Relaxed structures: Fm-3m SrO(100) on Pnma GeSe(001)

3 cells of SrO(100) on 1 of GeSe(001), with [011] along [010]; the film is strained by +4.0% and −0.2% in the plane and −0.8% along its normal. The learned potential PET-MAD placed the film on the substrate, for up to three pairs of terminations. DFT then relaxed up to 6 Å on each side of the interface, with the rest of the substrate held and the rest of the film rigid, and the same atoms of each slab alone.

The strained slab of Fm-3m SrO(100) alone (21 O and 21 Sr atoms), relaxed in r2SCAN+rVV10:
42
Lattice="3.7854 0 0 0 10.9043 0 0 0 28.8" pbc="T T F"
Sr 2.156 0.783 6.784
O 0.263 2.597 6.837
Sr 2.156 4.418 6.784
O 0.263 6.232 6.837
Sr 2.156 8.052 6.784
O 0.263 9.867 6.837
O 2.156 0.783 9.275
Sr 0.263 2.6 9.3
O 2.156 4.418 9.275
Sr 0.263 6.235 9.3
O 2.156 8.053 9.275
Sr 0.263 9.87 9.3
Sr 2.157 0.783 11.846
O 0.264 2.6 11.846
Sr 2.157 4.418 11.846
O 0.264 6.235 11.846
Sr 2.157 8.052 11.846
O 0.264 9.87 11.846
O 2.157 0.783 14.4
Sr 0.264 2.6 14.4
O 2.157 4.418 14.4
Sr 0.264 6.235 14.4
O 2.157 8.052 14.4
Sr 0.264 9.87 14.4
Sr 2.157 0.783 16.954
O 0.264 2.6 16.954
Sr 2.157 4.418 16.954
O 0.264 6.235 16.954
Sr 2.157 8.052 16.954
O 0.264 9.87 16.954
O 2.154 0.784 19.513
Sr 0.265 2.603 19.51
O 2.154 4.418 19.513
Sr 0.265 6.237 19.51
O 2.154 8.053 19.513
Sr 0.265 9.872 19.51
Sr 2.156 0.783 22.028
O 0.262 2.594 21.967
Sr 2.156 4.418 22.028
O 0.262 6.229 21.967
Sr 2.156 8.052 22.028
O 0.262 9.864 21.967
